Relaxed crystal structures

Dy2Ir3Ge5 (Ibam), relaxed in r2SCAN:
{"group": "Ibam", "cell": {"a": 10.201, "b": 11.693, "c": 5.989}, "sites": [["Dy", "8j", 0.2249, 0.3658, 0], ["Ir", "4a", 0, 0, 0.25], ["Ir", "8j", 0.1118, 0.6422, 0], ["Ge", "4b", 0.5, 0, 0.25], ["Ge", "8g", 0, 0.2235, 0.25], ["Ge", "8j", 0.1616, 0.0982, 0]]}

Pr2Ir3Ge5 (Ibam), no spin, relaxed in r2SCAN:
{"group": "Ibam", "cell": {"a": 10.213, "b": 11.95, "c": 6.12}, "sites": [["Pr", "8j", 0.2297, 0.3681, 0], ["Ir", "4a", 0, 0, 0.25], ["Ir", "8j", 0.11, 0.6405, 0], ["Ge", "4b", 0.5, 0, 0.25], ["Ge", "8g", 0, 0.2266, 0.25], ["Ge", "8j", 0.158, 0.1011, 0]]}

Pr4Ir6Ge10H (P1), no spin, relaxed in r2SCAN:
{"group": "P1", "cell": {"a": 10.272, "b": 8.453, "c": 6.154, "alpha": 68.81, "beta": 89.95, "gamma": 52.39}, "sites": [["Pr", "1a", 0.8616, 0.7362, 0.6319], ["Pr", "1a", 0.1469, 0.2509, 0.3932], ["Pr", "1a", 0.4017, 0.7322, 0.1526], ["Pr", "1a", 0.5938, 0.2598, 0.8835], ["Ir", "1a", -0.0027, 0.0083, 0.264], ["Ir", "1a", -0.0011, -0.0009, 0.7651], ["Ir", "1a", 0.4681, 0.2744, 0.375], ["Ir", "1a", 0.5301, 0.7152, 0.6575], ["Ir", "1a", 0.2515, 0.275, 0.8755], ["Ir", "1a", 0.7566, 0.7103, 0.1501], ["Ge", "1a", 0.5027, -0.0097, 0.2658], ["Ge", "1a", 0.5016, -0.0059, 0.7663], ["Ge", "1a", 0.757, 0.4448, 0.0494], ["Ge", "1a", 0.2267, 0.5425, 0.4931], ["Ge", "1a", 0.226, 0.5416, 0.994], ["Ge", "1a", 0.7749, 0.4519, 0.5407], ["Ge", "1a", 0.0574, 0.2002, 0.9127], ["Ge", "1a", 0.9457, 0.8023, 0.1189], ["Ge", "1a", 0.7375, 0.198, 0.4243], ["Ge", "1a", 0.2596, 0.7916, 0.6216], ["H", "1a", 0.9079, 0.5502, 0.0448]]}

Dy2Ru3Ge5 (P4/mnc), relaxed in r2SCAN:
{"group": "P4/mnc", "cell": {"a": 10.947, "c": 5.734}, "sites": [["Dy", "8h", 0.0695, 0.2356, 0], ["Ru", "8h", 0.3768, 0.3574, 0], ["Ru", "4d", 0, 0.5, 0.25], ["Ge", "8g", 0.1753, 0.6753, 0.25], ["Ge", "4e", 0, 0, 0.2452], ["Ge", "8h", 0.1809, 0.468, 0]]}

Ir3Ge5Si2 (I4/mmm), relaxed in r2SCAN:
{"group": "I4/mmm", "cell": {"a": 8.563, "c": 8.744}, "sites": [["Ir", "4e", 0, 0, 0.3456], ["Ir", "8i", 0.3414, 0, 0], ["Si", "8j", 0.2514, 0.5, 0], ["Ge", "4d", 0, 0.5, 0.25], ["Ge", "16m", 0.1675, 0.1675, 0.1679]]}

Ir3Ga2Ge5 (I4/mmm), relaxed in r2SCAN:
{"group": "I4/mmm", "cell": {"a": 8.774, "c": 8.581}, "sites": [["Ir", "4e", 0, 0, 0.3366], ["Ir", "8i", 0.3401, 0, 0], ["Ga", "8j", 0.2517, 0.5, 0], ["Ge", "4d", 0, 0.5, 0.25], ["Ge", "16m", 0.1647, 0.1647, 0.1649]]}

Pt3Ga2Ge5 (I4/mmm), relaxed in r2SCAN:
{"group": "I4/mmm", "cell": {"a": 8.894, "c": 8.821}, "sites": [["Pt", "4e", 0, 0, 0.3308], ["Pt", "8i", 0.3312, 0, 0], ["Ga", "8j", 0.2515, 0.5, 0], ["Ge", "4d", 0, 0.5, 0.25], ["Ge", "16m", 0.1684, 0.1684, 0.1695]]}

Ru3Ge5As2 (I-43m), relaxed in r2SCAN:
{"group": "I-43m", "cell": {"a": 8.66}, "sites": [["Ru", "12e", 0.3392, 0, 0], ["Ge", "12d", 0.25, 0.5, 0], ["As", "8c", 0.1585, 0.1585, 0.1585], ["Ge", "8c", 0.8285, 0.8285, 0.8285]]}

Rh3In2Ge5 (I4/mmm), relaxed in r2SCAN:
{"group": "I4/mmm", "cell": {"a": 9.053, "c": 8.544}, "sites": [["Rh", "4e", 0, 0, 0.3248], ["Rh", "8i", 0.3388, 0, 0], ["In", "8j", 0.2506, 0.5, 0], ["Ge", "4d", 0, 0.5, 0.25], ["Ge", "16m", 0.1636, 0.1636, 0.162]]}

Rh3Ga2Ge5 (Fmm2), relaxed in r2SCAN:
{"group": "Fmm2", "cell": {"a": 12.219, "b": 8.733, "c": 12.229}, "sites": [["Rh", "8d", 0.1716, 0, 0.17], ["Rh", "8d", 0.1679, 0, 0.8305], ["Rh", "8c", 0, 0.341, 0.0062], ["Ga", "8d", 0.1246, 0, 0.3761], ["Ga", "8b", 0.25, 0.25, 0.2541], ["Ge", "8d", 0.126, 0, 0.6271], ["Ge", "8c", 0, 0.1623, 0.1681], ["Ge", "8c", 0, 0.1671, 0.8388], ["Ge", "16e", 0.1646, 0.1645, 0.001]]}

Rh3Ga2Ge5 (I-43m), relaxed in r2SCAN:
{"group": "I-43m", "cell": {"a": 8.676}, "sites": [["Rh", "12e", 0.344, 0, 0], ["Ge", "12d", 0.25, 0.5, 0], ["Ga", "8c", 0.1679, 0.1679, 0.1679], ["Ge", "8c", 0.8391, 0.8391, 0.8391]]}
